Relaxed structures: P41212 SiO2(100) on F-43m AlP(110)

2 cells of SiO2(100) on 3 of AlP(110), with [001] along [1-1-2]; the film is strained by −2.4% and −4.5% in the plane and +0.3% along its normal. The learned potential PET-MAD placed the film on the substrate, for up to three pairs of terminations. DFT then relaxed up to 6 Å on each side of the interface, with the rest of the substrate held and the rest of the film rigid, and the same atoms of each slab alone.

The strained slab of P41212 SiO2(100) alone (64 O and 32 Si atoms), relaxed in r2SCAN+rVV10:
96
Lattice="3.8633 5.4636 0 -7.7267 5.4636 0 0 0 32" pbc="T T F"
O 1.369 4.12 6.88
O -2.497 6.853 6.88
O -1.175 1.146 7.174
O -5.038 3.878 7.175
Si -2.232 2.226 7.547
Si -6.096 4.96 7.545
O 0.156 7.228 7.462
O -3.708 9.962 7.458
Si 2.421 4.964 7.58
Si -1.442 7.696 7.581
O -1.838 3.667 8.021
O -5.701 6.4 8.021
O 2.203 5.135 9.228
O -1.661 7.873 9.229
Si -1.817 4.306 9.533
Si -5.68 7.037 9.533
O 0.967 2.743 9.707
O -2.895 5.476 9.707
O -0.38 4.931 9.881
O -4.243 7.663 9.882
Si 1.107 4.319 10.082
Si -2.755 7.053 10.082
O -2.199 3.024 10.448
O -6.063 5.756 10.449
O 1.515 4.447 11.643
O -2.349 7.18 11.643
Si -2.227 2.524 11.985
Si -6.09 5.256 11.985
O -1.165 1.331 12.182
O -5.028 4.062 12.182
O 0.201 7.361 12.37
O -3.662 10.092 12.37
Si 2.583 5.231 12.564
Si -1.28 7.962 12.564
O -1.836 3.766 12.935
O -5.7 6.498 12.935
O 2.133 5.054 14.099
O -1.73 7.785 14.099
Si -1.824 4.246 14.471
Si -5.687 6.978 14.471
O 0.977 2.708 14.669
O -2.886 5.44 14.669
O -0.388 4.875 14.854
O -4.251 7.606 14.854
Si 1.092 4.272 15.049
Si -2.771 7.004 15.049
O -2.215 3.003 15.419
O -6.078 5.735 15.419
O 1.543 4.448 16.584
O -2.32 7.18 16.584
Si -2.227 2.524 16.955
Si -6.09 5.256 16.955
O -1.165 1.331 17.152
O -5.028 4.062 17.152
O 0.201 7.361 17.339
O -3.662 10.092 17.339
Si 2.583 5.231 17.533
Si -1.28 7.962 17.533
O -1.836 3.766 17.904
O -5.7 6.498 17.904
O 2.133 5.054 19.069
O -1.73 7.785 19.069
Si -1.824 4.246 19.441
Si -5.687 6.978 19.441
O 0.977 2.708 19.639
O -2.886 5.44 19.639
O -0.388 4.875 19.824
O -4.251 7.606 19.824
Si 1.092 4.272 20.018
Si -2.771 7.004 20.018
O -2.215 3.003 20.388
O -6.078 5.735 20.388
O 1.56 4.457 21.555
O -2.304 7.189 21.555
Si -2.188 2.557 21.94
Si -6.052 5.289 21.94
O -1.123 1.351 22.117
O -4.987 4.082 22.117
O 0.235 7.361 22.317
O -3.628 10.093 22.317
Si 2.632 5.253 22.471
Si -1.231 7.985 22.471
O -1.774 3.83 22.835
O -5.637 6.562 22.835
O 2.022 5.034 23.983
O -1.841 7.765 23.983
Si 0.788 4.177 24.439
Si -3.076 6.909 24.439
Si -2.032 4.009 24.479
Si -5.896 6.741 24.479
O 0.851 2.63 24.561
O -3.012 5.362 24.561
O -0.566 4.823 24.869
O -4.43 7.555 24.869
O -2.486 2.762 25.223
O -6.349 5.494 25.223

The interface (30 Al, 64 O, 30 P and 32 Si atoms), relaxed in r2SCAN+rVV10:
156
Lattice="3.8633 5.4636 0 -7.7267 5.4636 0 0 0 53.76" pbc="T T F"
P -0.005 1.223 7.256
P -3.868 6.686 7.256
P -0.005 6.686 7.256
Al -1.936 2.326 7.863
Al -5.799 7.79 7.863
Al -1.936 7.79 7.863
Al -0.001 0.003 9.278
Al -3.864 5.466 9.278
Al -0.001 5.466 9.278
P -5.797 4.099 9.373
P -1.934 4.099 9.373
P 1.93 4.099 9.373
P 0 1.342 11.271
Al -1.93 2.717 11.31
P -3.863 6.806 11.271
P 0 6.806 11.271
Al -5.794 8.181 11.31
Al -1.93 8.181 11.31
Al 0 0 13.218
P -5.795 4.098 13.218
P -1.932 4.098 13.218
P 1.932 4.098 13.218
Al -3.863 5.464 13.218
Al 0 5.464 13.218
P 0 1.366 15.149
Al -1.932 2.732 15.149
Al 1.932 2.732 15.149
P -3.863 6.83 15.149
P 0 6.83 15.149
Al -1.932 8.195 15.149
Al 0 0 17.081
P -5.795 4.098 17.081
P -1.932 4.098 17.081
P 1.932 4.098 17.081
Al -3.863 5.464 17.081
Al 0 5.464 17.081
P 0 1.366 19.013
Al -1.932 2.732 19.013
Al 1.932 2.732 19.013
P -3.863 6.83 19.013
P 0 6.83 19.013
Al -1.932 8.195 19.013
P -5.765 4.144 20.866
Al 3.836 5.435 20.904
Al -3.821 5.466 20.895
P -1.935 4.067 20.974
P 1.909 4.062 21.042
Al -0.01 5.474 21.023
Al -1.817 8.209 22.729
P -0.033 1.356 22.783
P -3.808 6.965 22.767
Al -1.987 2.725 22.964
Al -5.829 8.145 23.037
P 0.001 6.718 23.072
Al -3.658 5.266 24.272
P -5.807 4.358 24.488
Al 3.601 5.485 24.68
P -2.053 3.89 24.99
P 1.899 3.86 25.172
Al -0.2 5.27 25.152
O -1.563 8.673 25.612
O -0.744 1.233 25.8
Si -1.455 1.326 27.221
Si -1.835 8.835 27.205
O -3.335 9.41 27.288
Si -0.408 6.339 27.428
O 0.9 7.352 27.407
Si -4.943 9.3 27.378
O -1.698 7.336 27.743
O 2.265 5.275 27.845
O -4.676 4.429 27.877
O -0.451 2.206 28.12
O -5.247 8.259 28.567
O -0.429 5.481 28.823
Si -4.091 4.659 29.379
O -2.59 4.09 29.529
Si -0.213 1.972 29.687
O -4.014 6.243 29.725
Si -5.171 7.344 29.911
Si -1.129 4.643 29.993
O -6.6 6.585 29.962
O -1.457 1.181 30.315
O -5.166 3.933 30.347
O -0.12 3.429 30.356
O -5.026 8.094 31.331
O -1.346 5.372 31.412
Si 1.994 6.553 31.853
Si -1.869 9.284 31.853
O 0.515 7.156 32.05
O -3.349 9.888 32.05
O 1.881 4.99 32.237
O -1.982 7.722 32.237
Si -0.921 6.526 32.431
Si -4.784 9.258 32.431
O -0.828 1.871 32.802
O -4.692 4.603 32.802
O -0.938 6.042 33.967
O -4.801 8.774 33.967
Si -0.38 2.043 34.339
Si -4.243 4.775 34.339
O -2.764 4.171 34.537
O -6.627 6.903 34.537
O -0.266 3.606 34.722
O -4.13 6.338 34.722
Si -1.327 4.801 34.916
Si -5.19 7.533 34.916
O -1.421 1.26 35.286
O -5.285 3.992 35.286
O -1.312 5.284 36.452
O -5.175 8.016 36.452
Si 1.994 6.553 36.823
Si -1.869 9.284 36.823
O 0.515 7.156 37.02
O -3.349 9.888 37.02
O 1.881 4.99 37.207
O -1.982 7.722 37.207
Si -0.921 6.526 37.401
Si -4.784 9.258 37.401
O -0.828 1.871 37.772
O -4.692 4.603 37.772
O -0.938 6.042 38.936
O -4.801 8.774 38.936
Si -0.38 2.043 39.308
Si -4.243 4.775 39.308
O -2.764 4.171 39.507
O -6.627 6.903 39.507
O -0.266 3.606 39.691
O -4.13 6.338 39.691
Si -1.327 4.801 39.886
Si -5.19 7.533 39.886
O -1.421 1.26 40.256
O -5.285 3.992 40.256
O -1.353 5.273 41.435
O -5.216 8.005 41.435
Si 1.889 6.526 41.741
Si -1.974 9.258 41.741
O 0.44 7.194 41.89
O -3.423 9.926 41.89
O 1.784 4.971 42.127
O -2.079 7.702 42.127
Si -0.968 6.542 42.368
Si -4.831 9.274 42.368
O -0.968 1.82 42.782
O -4.831 4.552 42.782
Si -0.004 2.336 43.898
Si -3.867 5.068 43.898
O -0.926 6.127 43.901
O -4.789 8.859 43.901
O -2.636 4.198 44.283
O -6.499 6.93 44.283
O -0.156 3.744 44.509
O -4.019 6.476 44.509
Si -1.235 4.939 45.018
Si -5.098 7.671 45.018
O -1.332 5.235 46.496
O -5.195 7.967 46.496

The strained slab of P41212 SiO2(100) alone (64 O and 32 Si atoms), relaxed in r2SCAN+rVV10:
96
Lattice="3.8633 5.4636 0 -7.7267 5.4636 0 0 0 34.56" pbc="T T F"
O -1.243 1.112 6.695
O -5.127 3.795 6.713
Si 2.16 6.656 8.125
Si -1.711 9.379 8.148
O 0.632 7.247 8.538
O -3.234 9.981 8.555
O 1.912 5.133 8.956
O -1.939 7.869 9.01
Si -0.72 6.929 9.204
Si -4.599 9.664 9.193
O -0.769 1.962 9.273
O -4.635 4.707 9.271
O -0.861 5.818 10.3
O -4.757 8.562 10.296
Si -0.328 1.999 10.787
Si -4.19 4.739 10.786
O -2.723 4.067 11.004
O -6.59 6.789 11.013
O -0.177 3.523 11.325
O -4.04 6.266 11.321
Si -1.285 4.68 11.383
Si -5.155 7.416 11.383
O -1.398 1.207 11.717
O -5.256 3.945 11.719
O -1.306 5.301 12.863
O -5.173 8.035 12.863
Si 1.997 6.554 13.251
Si -1.866 9.286 13.251
O 0.517 7.157 13.448
O -3.346 9.889 13.448
O 1.884 4.991 13.635
O -1.98 7.723 13.635
Si -0.918 6.527 13.829
Si -4.782 9.259 13.829
O -0.826 1.872 14.2
O -4.689 4.604 14.2
O -0.935 6.043 15.364
O -4.798 8.775 15.364
Si -0.378 2.044 15.736
Si -4.241 4.776 15.736
O -2.761 4.172 15.935
O -6.625 6.904 15.935
O -0.264 3.607 16.119
O -4.127 6.339 16.119
Si -1.325 4.802 16.314
Si -5.188 7.534 16.314
O -1.419 1.261 16.684
O -5.282 3.993 16.684
O -1.309 5.285 17.85
O -5.173 8.017 17.85
Si 1.997 6.554 18.221
Si -1.866 9.286 18.221
O 0.517 7.157 18.418
O -3.346 9.889 18.418
O 1.884 4.991 18.605
O -1.98 7.723 18.605
Si -0.918 6.527 18.799
Si -4.782 9.259 18.799
O -0.826 1.872 19.17
O -4.689 4.604 19.17
O -0.935 6.043 20.334
O -4.798 8.775 20.334
Si -0.378 2.044 20.706
Si -4.241 4.776 20.706
O -2.761 4.172 20.904
O -6.625 6.904 20.904
O -0.264 3.607 21.089
O -4.127 6.339 21.089
Si -1.325 4.802 21.284
Si -5.188 7.534 21.284
O -1.419 1.261 21.654
O -5.282 3.993 21.654
O -1.351 5.274 22.833
O -5.214 8.006 22.833
Si 1.892 6.527 23.138
Si -1.972 9.259 23.138
O 0.443 7.195 23.288
O -3.421 9.927 23.288
O 1.787 4.971 23.525
O -2.076 7.703 23.525
Si -0.965 6.543 23.766
Si -4.829 9.275 23.766
O -0.965 1.821 24.18
O -4.829 4.553 24.18
Si -0.002 2.337 25.296
Si -3.865 5.069 25.296
O -0.923 6.128 25.299
O -4.786 8.86 25.299
O -2.634 4.199 25.681
O -6.497 6.931 25.681
O -0.153 3.745 25.907
O -4.016 6.476 25.907
Si -1.232 4.94 26.416
Si -5.096 7.672 26.416
O -1.329 5.236 27.894
O -5.193 7.968 27.894
